Relaxed crystal structures

AgNbSe2 (P63mc), relaxed in r2SCAN+rVV10:
{"group": "P6_3mc", "cell": {"a": 3.496, "c": 15.466}, "sites": [["Nb", "2b", "1/3", "2/3", 0.25], ["Ag", "2b", "1/3", "2/3", 0.4816], ["Se", "2b", "1/3", "2/3", 0.6447], ["Se", "2b", "1/3", "2/3", 0.858]]}

AgNbSe2 (P-6m2), relaxed in r2SCAN+rVV10:
{"group": "P-6m2", "cell": {"a": 3.459, "c": 8.286}, "sites": [["Ag", "1a", 0, 0, 0], ["Nb", "1d", "1/3", "2/3", 0.5], ["Se", "2g", 0, 0, 0.3015]]}

AgPaSe3 (Cmcm), relaxed in r2SCAN+rVV10:
{"group": "Cmcm", "cell": {"a": 3.953, "b": 13.451, "c": 9.013}, "sites": [["Ag", "4a", 0, 0, 0], ["Pa", "4c", 0, 0.2517, 0.25], ["Se", "4c", 0, 0.9019, 0.25], ["Se", "8f", 0, 0.6556, 0.0661]]}

AgPaSe3 (R3c), relaxed in r2SCAN+rVV10:
{"group": "R3c", "cell": {"a": 6.817, "c": 19.708}, "sites": [["Pa", "6a", 0, 0, 0], ["Ag", "6a", 0, 0, 0.3245], ["Se", "18b", 0.0115, 0.3333, 0.0834]]}

AgZrSe2 (P-3m1), relaxed in r2SCAN+rVV10:
{"group": "P-3m1", "cell": {"a": 3.811, "c": 6.8}, "sites": [["Ag", "1a", 0, 0, 0], ["Zr", "1b", 0, 0, 0.5], ["Se", "2d", "1/3", "2/3", 0.261]]}

AgZr2Se4 (P2/m), relaxed in r2SCAN+rVV10:
{"group": "P2/m", "cell": {"a": 6.53, "b": 3.794, "c": 6.653, "beta": 90.9}, "sites": [["Ag", "1a", 0, 0, 0], ["Zr", "1c", 0, 0, 0.5], ["Zr", "1h", 0.5, 0.5, 0.5], ["Se", "2m", 0.3354, 0, 0.2586], ["Se", "2n", 0.8257, 0.5, 0.2568]]}

AgNbSe2 (P63mc), relaxed in r2SCAN:
{"group": "P6_3mc", "cell": {"a": 3.517, "c": 15.49}, "sites": [["Nb", "2b", "1/3", "2/3", 0.25], ["Ag", "2b", "1/3", "2/3", 0.4815], ["Se", "2b", "1/3", "2/3", 0.6452], ["Se", "2b", "1/3", "2/3", 0.8575]]}
